Relaxed structures from a DFT study of Cu on Ge's site at the 30° Shockley partial in Ge (Fd-3m)

They can include metastable forms and reference structures, such as a clean host or a free molecule. Learned potentials proposed many of the starting structures, and made any amorphous part.

The defect in the dipole's cell (CuGe575, charge -3, net moment 0.7 μB), relaxed in r2SCAN:
576
Lattice="21.4749 -19.7064 0.976 20.3655 19.7064 -0.8394 0 0 16.0607" pbc="T T T"
Ge 12.515 9.423 -0.339
Ge 28.78 10.247 -0.275
Ge 17.227 6.144 -0.16
Ge 26.505 6.958 -0.185
Ge 26.478 9.409 -0.194
Ge 14.854 10.238 -0.213
Ge 14.878 12.709 -0.195
Ge 17.282 3.685 -0.088
Ge 24.253 3.685 -0.076
Ge 24.197 6.139 -0.132
Ge 19.549 6.961 -0.13
Ge 19.527 9.42 -0.147
Ge 21.847 10.238 -0.142
Ge 21.85 12.697 -0.115
Ge 17.213 13.532 -0.127
Ge 24.167 13.516 -0.141
Ge 17.264 15.996 -0.057
Ge 24.199 15.974 -0.075
Ge 21.95 2.86 -0.049
Ge 19.604 16.826 -0.024
Ge 19.749 -0.418 0.089
Ge 15.199 0.403 0.078
Ge 22.048 0.404 0.065
Ge 12.934 -0.432 0.162
Ge 12.97 -2.903 0.292
Ge 26.895 -2.86 0.263
Ge 29.327 -6.952 0.42
Ge 10.75 -6.305 0.464
Ge 31.659 -6.092 0.524
Ge 10.74 -3.898 0.462
Ge 31.668 -3.6 0.461
Ge 8.412 -7.028 0.587
Ge 6.138 -2.896 0.704
Ge 34.028 -2.825 0.883
Ge 6.194 -0.41 0.876
Ge 3.937 0.429 0.972
Ge 41.252 -0.404 1.097
Ge 38.964 0.453 1.133
Ge 4.223 2.889 1.19
Ge 34.249 -0.373 1.296
Ge 6.593 3.686 1.27
Ge 34.632 3.71 1.389
Ge 6.645 6.153 1.361
Ge 34.583 6.143 1.573
Ge 8.995 6.94 1.576
Ge 11.346 10.272 1.64
Ge 13.713 6.135 1.748
Ge 29.977 6.997 1.674
Ge 29.952 9.438 1.7
Ge 9.596 -0.653 1.798
Ge 11.436 2.808 1.754
Ge 32.318 3.03 1.763
Ge 13.755 3.668 1.839
Ge 27.681 6.151 1.81
Ge 16.042 6.959 1.832
Ge 16.03 9.424 1.808
Ge 25.318 10.226 1.822
Ge 25.314 12.677 1.846
Ge 18.464 2.861 1.943
Ge 25.43 2.867 1.93
Ge 20.776 3.681 1.947
Ge 27.726 3.696 1.863
Ge 20.717 6.138 1.886
Ge 23.031 6.955 1.876
Ge 23.005 9.411 1.861
Ge 18.359 10.243 1.857
Ge 18.371 12.707 1.882
Ge 20.697 13.526 1.902
Ge 30.102 -0.381 2.021
Ge 25.559 0.41 2.018
Ge 20.742 15.987 1.972
Ge 23.067 16.812 1.956
Ge 18.699 -16.775 2.114
Ge 16.288 -0.422 2.138
Ge 23.258 -0.416 2.061
Ge 11.747 0.382 2.143
Ge 18.588 0.407 2.095
Ge 21.046 -15.986 2.154
Ge 21.134 -13.528 2.235
Ge 21.07 -3.691 2.208
Ge 16.421 -2.878 2.227
Ge 23.382 -2.871 2.211
Ge 16.513 -12.704 2.287
Ge 23.458 -12.71 2.258
Ge 16.524 -10.255 2.333
Ge 23.48 -10.247 2.289
Ge 18.832 -9.423 2.288
Ge 25.808 -9.432 2.338
Ge 18.813 -6.969 2.279
Ge 25.801 -6.968 2.318
Ge 14.174 -6.17 2.349
Ge 21.125 -6.147 2.265
Ge 14.129 -3.716 2.296
Ge 28.09 -3.676 2.315
Ge 28.128 -6.143 2.4
Ge 9.58 -3.01 2.436
Ge 30.406 -2.811 2.392
Ge 32.251 0.655 2.355
Ge 30.493 -10.28 2.505
Ge 11.906 -9.47 2.458
Ge 11.884 -7.031 2.482
Ge 32.844 -6.947 2.567
Ge 7.257 -6.219 2.614
Ge 7.275 -3.78 2.656
Ge 35.194 -6.16 2.781
Ge 7.57 0.375 2.8
Ge 35.236 -3.694 2.861
Ge 37.599 -2.874 2.939
Ge 2.813 -0.42 2.971
Ge 0.526 0.423 3.023
Ge 37.87 -0.409 3.147
Ge 35.609 0.43 3.243
Ge 7.797 2.825 3.258
Ge 35.651 2.921 3.437
Ge 10.175 6.078 3.619
Ge 33.437 7.016 3.569
Ge 10.169 3.582 3.688
Ge 31.097 3.878 3.704
Ge 31.102 6.286 3.705
Ge 12.51 6.938 3.727
Ge 12.516 9.423 3.677
Ge 28.795 10.232 3.737
Ge 26.514 6.965 3.825
Ge 26.483 9.416 3.819
Ge 14.854 10.242 3.804
Ge 14.873 12.714 3.828
Ge 14.953 2.853 3.89
Ge 28.87 2.894 3.88
Ge 17.276 3.677 3.929
Ge 24.261 3.683 3.936
Ge 17.221 6.137 3.856
Ge 24.206 6.139 3.88
Ge 19.544 6.957 3.885
Ge 19.526 9.418 3.866
Ge 21.847 10.238 3.872
Ge 21.857 12.699 3.897
Ge 17.211 13.529 3.895
Ge 24.178 13.516 3.871
Ge 24.221 15.976 3.933
Ge 28.907 0.422 4
Ge 21.957 2.863 3.964
Ge 17.259 15.994 3.973
Ge 19.599 16.816 3.999
Ge 22.2 -16.811 4.148
Ge 19.798 -0.414 4.091
Ge 26.644 -0.413 4.081
Ge 15.074 0.4 4.127
Ge 22.096 0.407 4.067
Ge 17.608 -15.991 4.195
Ge 24.545 -15.989 4.181
Ge 17.595 -3.697 4.234
Ge 24.561 -3.696 4.242
Ge 19.897 -2.87 4.204
Ge 12.766 -0.459 4.24
Ge 17.659 -13.532 4.278
Ge 24.616 -13.528 4.266
Ge 19.975 -12.709 4.254
Ge 26.956 -12.717 4.335
Ge 19.99 -10.25 4.29
Ge 15.367 -9.426 4.348
Ge 22.308 -9.43 4.294
Ge 15.345 -6.977 4.345
Ge 22.292 -6.971 4.282
Ge 17.65 -6.151 4.288
Ge 24.613 -6.155 4.31
Ge 12.971 -2.906 4.314
Ge 26.874 -2.862 4.282
Ge 13.066 -10.264 4.445
Ge 26.985 -10.246 4.359
Ge 29.337 -6.947 4.433
Ge 29.324 -9.431 4.484
Ge 10.702 -6.177 4.487
Ge 31.674 -6.088 4.535
Ge 10.682 -3.713 4.494
Ge 31.69 -3.594 4.466
Ge 8.408 -7.027 4.603
Ge 6.181 -2.926 4.708
Ge 6.391 -0.459 4.821
Ge 34.079 -2.847 4.871
Ge 4.088 0.409 4.934
Ge 32.313 0.64 4.922
Ge 34.457 -0.413 5.238
Ge 41.211 -0.416 5.161
Ge 38.923 0.422 5.227
Ge 4.248 2.879 5.19
Ge 6.61 3.676 5.265
Ge 6.656 6.147 5.365
Ge 34.589 3.774 5.488
Ge 32.293 2.991 5.612
Ge 34.586 6.21 5.556
Ge 9.002 6.938 5.586
Ge 29.959 7.016 5.746
Ge 29.945 9.452 5.746
Ge 11.346 10.273 5.655
Ge 11.406 2.791 5.784
Ge 13.703 6.122 5.768
Ge 27.666 6.157 5.835
Ge 16.036 6.949 5.847
Ge 16.03 9.414 5.82
Ge 25.317 10.223 5.839
Ge 30.27 -0.363 5.926
Ge 13.739 3.651 5.859
Ge 27.703 3.703 5.881
Ge 20.72 6.138 5.898
Ge 23.034 6.955 5.887
Ge 23.004 9.41 5.875
Ge 18.359 10.236 5.871
Ge 18.378 12.7 5.895
Ge 25.308 12.673 5.867
Ge 20.705 13.521 5.914
Ge 18.469 2.863 5.955
Ge 25.413 2.869 5.96
Ge 20.779 3.681 5.961
Ge 20.756 15.981 5.984
Ge 23.083 16.81 5.963
Ge 16.325 -0.422 6.103
Ge 23.226 -0.419 6.111
Ge 18.616 0.408 6.077
Ge 25.516 0.412 6.085
Ge 18.738 -16.81 6.189
Ge 21.067 -15.987 6.178
Ge 21.065 -3.693 6.226
Ge 16.426 -2.878 6.234
Ge 23.375 -2.874 6.23
Ge 21.126 -13.527 6.255
Ge 16.529 -12.691 6.307
Ge 23.453 -12.706 6.274
Ge 16.523 -10.242 6.345
Ge 23.479 -10.244 6.305
Ge 18.834 -9.423 6.305
Ge 18.809 -6.969 6.298
Ge 25.807 -6.961 6.332
Ge 21.121 -6.15 6.284
Ge 14.134 -3.717 6.318
Ge 28.106 -3.66 6.323
Ge 11.575 0.357 6.266
Ge 25.809 -9.428 6.355
Ge 14.179 -6.17 6.358
Ge 28.138 -6.132 6.41
Ge 30.438 -2.799 6.395
Ge 30.495 -10.281 6.52
Ge 11.897 -9.46 6.453
Ge 11.885 -7.025 6.451
Ge 32.839 -6.946 6.587
Ge 7.249 -6.226 6.636
Ge 9.547 -3 6.586
Ge 7.252 -3.789 6.705
Ge 35.184 -6.154 6.805
Ge 35.222 -3.682 6.899
Ge 2.889 -0.421 6.929
Ge 7.384 0.412 6.924
Ge 37.583 -2.878 6.972
Ge 0.602 0.419 7
Ge 37.738 -0.408 7.231
Ge 9.524 -0.646 7.26
Ge 35.435 0.452 7.349
Ge 7.764 2.846 7.29
Ge 35.651 2.918 7.477
Ge 10.167 6.081 7.639
Ge 33.439 7.009 7.592
Ge 10.153 3.588 7.71
Ge 31.163 3.698 7.702
Ge 31.145 6.161 7.705
Ge 12.505 6.938 7.744
Ge 12.516 9.422 7.691
Ge 26.501 6.961 7.849
Ge 26.475 9.411 7.838
Ge 14.856 10.234 7.814
Ge 28.776 10.251 7.759
Ge 14.882 12.703 7.834
Ge 14.968 2.853 7.902
Ge 28.874 2.895 7.882
Ge 17.283 3.685 7.943
Ge 17.228 6.144 7.871
Ge 24.194 6.14 7.9
Ge 19.549 6.96 7.899
Ge 19.527 9.419 7.883
Ge 21.847 10.237 7.888
Ge 21.851 12.696 7.917
Ge 17.219 13.523 7.905
Ge 24.168 13.515 7.89
Ge 29.077 0.446 7.952
Ge 21.946 2.861 7.985
Ge 24.248 3.686 7.96
Ge 17.276 15.985 7.985
Ge 24.201 15.973 7.956
Ge 19.617 16.814 8.009
Ge 19.748 -0.418 8.12
Ge 26.769 -0.409 8.061
Ge 15.199 0.404 8.108
Ge 22.046 0.404 8.097
Ge 22.228 -16.815 8.162
Ge 17.612 -15.988 8.231
Ge 24.567 -15.992 8.185
Ge 19.888 -2.873 8.222
Ge 12.933 -0.431 8.192
Ge 17.654 -13.528 8.307
Ge 24.622 -13.53 8.274
Ge 19.974 -12.71 8.276
Ge 26.963 -12.725 8.344
Ge 19.99 -10.25 8.308
Ge 22.31 -9.429 8.31
Ge 22.298 -6.969 8.296
Ge 17.639 -6.152 8.305
Ge 24.62 -6.15 8.323
Ge 17.586 -3.696 8.251
Ge 24.569 -3.689 8.254
Ge 12.969 -2.901 8.323
Ge 26.89 -2.863 8.293
Ge 26.987 -10.252 8.372
Ge 15.362 -9.434 8.368
Ge 15.333 -6.983 8.363
Ge 29.33 -6.948 8.45
Ge 13.05 -10.25 8.456
Ge 29.323 -9.433 8.498
Ge 10.747 -6.301 8.498
Ge 10.738 -3.894 8.495
Ge 31.671 -3.592 8.49
Ge 8.41 -7.024 8.62
Ge 31.664 -6.088 8.555
Ge 6.139 -2.897 8.734
Ge 34.042 -2.831 8.908
Ge 6.195 -0.411 8.907
Ge 3.937 0.428 9.004
Ge 41.285 -0.419 9.137
Ge 39 0.421 9.199
Ge 4.233 2.886 9.217
Ge 6.6 3.685 9.297
Ge 34.27 -0.384 9.377
Ge 6.647 6.152 9.391
Ge 34.576 3.759 9.53
Ge 34.586 6.199 9.583
Ge 8.996 6.939 9.605
Ge 29.973 7.002 9.717
Ge 29.95 9.442 9.735
Ge 11.347 10.27 9.669
Ge 9.595 -0.651 9.828
Ge 11.436 2.808 9.785
Ge 32.268 3.003 9.757
Ge 13.713 6.135 9.779
Ge 27.678 6.153 9.844
Ge 16.03 9.423 9.839
Ge 13.755 3.669 9.87
Ge 27.727 3.698 9.905
Ge 20.716 6.138 9.918
Ge 16.042 6.959 9.862
Ge 23.03 6.956 9.909
Ge 23.004 9.412 9.894
Ge 18.359 10.24 9.888
Ge 25.317 10.228 9.856
Ge 18.372 12.702 9.917
Ge 25.313 12.678 9.878
Ge 20.698 13.523 9.935
Ge 30.099 -0.39 10.049
Ge 18.462 2.862 9.975
Ge 25.43 2.867 9.965
Ge 20.774 3.681 9.981
Ge 20.745 15.984 10.012
Ge 23.07 16.81 9.989
Ge 23.257 -0.417 10.092
Ge 18.587 0.407 10.126
Ge 25.558 0.41 10.051
Ge 18.761 -16.812 10.211
Ge 21.085 -15.989 10.188
Ge 21.07 -3.692 10.238
Ge 23.382 -2.872 10.242
Ge 16.287 -0.421 10.169
Ge 11.747 0.383 10.173
Ge 21.133 -13.53 10.273
Ge 16.529 -12.696 10.341
Ge 23.46 -12.712 10.287
Ge 23.479 -10.25 10.32
Ge 18.834 -9.424 10.321
Ge 18.812 -6.969 10.309
Ge 25.799 -6.97 10.348
Ge 21.125 -6.148 10.296
Ge 14.127 -3.713 10.327
Ge 28.087 -3.679 10.343
Ge 16.42 -2.877 10.258
Ge 16.524 -10.245 10.364
Ge 25.807 -9.434 10.368
Ge 14.173 -6.167 10.381
Ge 28.127 -6.146 10.43
Ge 30.406 -2.82 10.425
Ge 32.249 0.644 10.39
Ge 30.494 -10.281 10.535
Ge 11.903 -9.466 10.499
Ge 11.882 -7.026 10.517
Ge 9.579 -3.008 10.469
Ge 32.844 -6.951 10.598
Ge 7.256 -6.218 10.647
Ge 7.274 -3.779 10.689
Ge 35.195 -6.168 10.806
Ge 7.569 0.376 10.831
Ge 35.242 -3.705 10.892
Ge 37.607 -2.885 10.978
Ge 2.818 -0.423 11.007
Ge 0.532 0.42 11.069
Ge 37.889 -0.425 11.207
Ge 35.626 0.394 11.313
Ge 7.796 2.826 11.29
Ge 35.689 2.884 11.487
Ge 33.455 6.991 11.629
Ge 10.168 3.582 11.719
Ge 10.174 6.078 11.65
Ge 31.114 6.279 11.737
Ge 12.515 9.422 11.708
Ge 31.142 3.871 11.757
Ge 12.51 6.938 11.758
Ge 14.852 10.243 11.834
Ge 28.796 10.231 11.773
Ge 14.951 2.853 11.922
Ge 28.898 2.892 11.91
Ge 17.22 6.139 11.888
Ge 24.207 6.139 11.912
Ge 19.543 6.958 11.917
Ge 26.515 6.965 11.861
Ge 19.525 9.419 11.899
Ge 26.483 9.416 11.851
Ge 21.846 10.239 11.904
Ge 14.87 12.715 11.86
Ge 21.856 12.699 11.931
Ge 17.209 13.525 11.927
Ge 24.176 13.517 11.903
Ge 28.918 0.42 12.035
Ge 21.958 2.863 11.996
Ge 17.274 3.678 11.961
Ge 24.262 3.683 11.97
Ge 17.255 15.987 12.016
Ge 24.22 15.976 11.967
Ge 19.592 16.82 12.032
Ge 19.797 -0.414 12.121
Ge 26.65 -0.412 12.11
Ge 22.096 0.408 12.098
Ge 22.222 -16.814 12.187
Ge 24.559 -15.99 12.207
Ge 19.897 -2.87 12.235
Ge 15.073 0.4 12.158
Ge 17.637 -16.001 12.251
Ge 17.664 -13.538 12.332
Ge 24.618 -13.529 12.296
Ge 19.978 -12.709 12.292
Ge 19.991 -10.25 12.324
Ge 22.31 -9.429 12.325
Ge 22.293 -6.97 12.312
Ge 17.651 -6.151 12.318
Ge 24.615 -6.154 12.34
Ge 17.595 -3.697 12.264
Ge 24.563 -3.695 12.272
Ge 12.971 -2.906 12.346
Ge 26.878 -2.862 12.313
Ge 12.765 -0.459 12.271
Ge 26.956 -12.719 12.364
Ge 26.984 -10.249 12.389
Ge 15.37 -9.424 12.383
Ge 15.345 -6.976 12.374
Ge 13.076 -10.28 12.473
Ge 29.322 -9.437 12.514
Ge 29.332 -6.955 12.463
Ge 10.702 -6.176 12.522
Ge 10.682 -3.713 12.526
Ge 31.682 -3.613 12.496
Ge 8.408 -7.027 12.636
Ge 31.666 -6.101 12.565
Ge 6.18 -2.925 12.741
Ge 34.064 -2.874 12.885
Ge 6.391 -0.458 12.854
Ge 4.088 0.409 12.969
Ge 32.339 0.632 12.955
Ge 41.196 -0.411 13.201
Ge 4.246 2.879 13.225
Ge 34.463 -0.47 13.304
Ge 38.912 0.444 13.292
Ge 6.607 3.676 13.297
Ge 6.654 6.147 13.396
Ge 34.731 3.678 13.608
Ge 34.618 6.134 13.598
Ge 9 6.937 13.617
Ge 32.383 2.983 13.654
Ge 11.344 10.271 13.686
Ge 11.403 2.791 13.816
Ge 13.701 6.123 13.799
Ge 29.973 7.004 13.784
Ge 29.952 9.442 13.775
Ge 13.736 3.651 13.891
Ge 27.724 3.7 13.912
Ge 20.72 6.138 13.929
Ge 27.676 6.154 13.864
Ge 16.034 6.952 13.878
Ge 23.033 6.955 13.918
Ge 16.028 9.418 13.852
Ge 23.004 9.41 13.906
Ge 18.358 10.238 13.903
Ge 25.316 10.223 13.87
Ge 18.375 12.701 13.929
Ge 25.308 12.673 13.899
Ge 20.701 13.525 13.946
Ge 30.286 -0.364 13.955
Ge 18.468 2.863 13.986
Ge 25.428 2.869 13.987
Ge 20.779 3.682 13.991
Ge 20.75 15.987 14.017
Ge 23.078 16.813 13.995
Ge 16.325 -0.423 14.134
Ge 23.231 -0.417 14.14
Ge 18.616 0.408 14.107
Ge 25.522 0.412 14.115
Ge 21.073 -15.984 14.2
Ge 18.745 -16.781 14.274
Ge 21.134 -13.525 14.292
Ge 23.457 -12.702 14.303
Ge 23.482 -10.241 14.336
Ge 18.837 -9.419 14.338
Ge 18.812 -6.966 14.328
Ge 21.124 -6.146 14.314
Ge 14.135 -3.719 14.348
Ge 21.068 -3.691 14.255
Ge 16.426 -2.879 14.264
Ge 23.378 -2.871 14.26
Ge 11.575 0.358 14.297
Ge 16.534 -12.689 14.361
Ge 16.529 -10.243 14.376
Ge 25.811 -9.426 14.384
Ge 25.809 -6.96 14.362
Ge 14.18 -6.173 14.39
Ge 28.139 -6.133 14.44
Ge 28.109 -3.66 14.354
Ge 30.441 -2.802 14.426
Ge 11.907 -9.475 14.484
Ge 11.889 -7.037 14.479
Ge 30.493 -10.283 14.55
Ge 32.837 -6.95 14.619
Ge 9.547 -2.999 14.617
Ge 7.249 -6.226 14.667
Ge 7.252 -3.788 14.736
Ge 35.18 -6.149 14.837
Ge 35.213 -3.68 14.931
Ge 37.569 -2.851 14.996
Ge 2.883 -0.418 14.962
Ge 0.596 0.425 15.032
Ge 7.385 0.412 14.956
Ge 9.525 -0.646 15.291
Ge 37.638 -0.369 15.255
Ge 35.34 0.607 15.338
Ge 7.759 2.847 15.323
Cu 35.681 2.889 15.558
Ge 33.47 6.977 15.628
Ge 10.149 3.589 15.742
Ge 31.208 3.672 15.742
Ge 10.166 6.082 15.67
Ge 31.17 6.139 15.735
Ge 12.504 6.939 15.775
Ge 14.967 2.853 15.932
Ge 28.903 2.897 15.91
Ge 29.085 0.448 15.98
Ge 26.778 -0.407 16.09
Ge 22.216 -16.807 16.196
Ge 17.455 -15.965 16.215
Ge 24.558 -15.991 16.218
Ge 17.694 -13.537 16.338
Ge 24.62 -13.529 16.305
Ge 19.986 -12.683 16.306
Ge 20.006 -10.233 16.339
Ge 22.32 -9.414 16.341
Ge 22.306 -6.958 16.327
Ge 17.639 -6.152 16.335
Ge 17.587 -3.697 16.281
Ge 24.574 -3.683 16.285
Ge 19.889 -2.873 16.252
Ge 26.96 -12.726 16.374
Ge 26.985 -10.254 16.403
Ge 15.364 -9.438 16.398
Ge 15.335 -6.987 16.393
Ge 24.626 -6.142 16.354
Ge 13.06 -10.278 16.483
Ge 29.321 -9.435 16.528
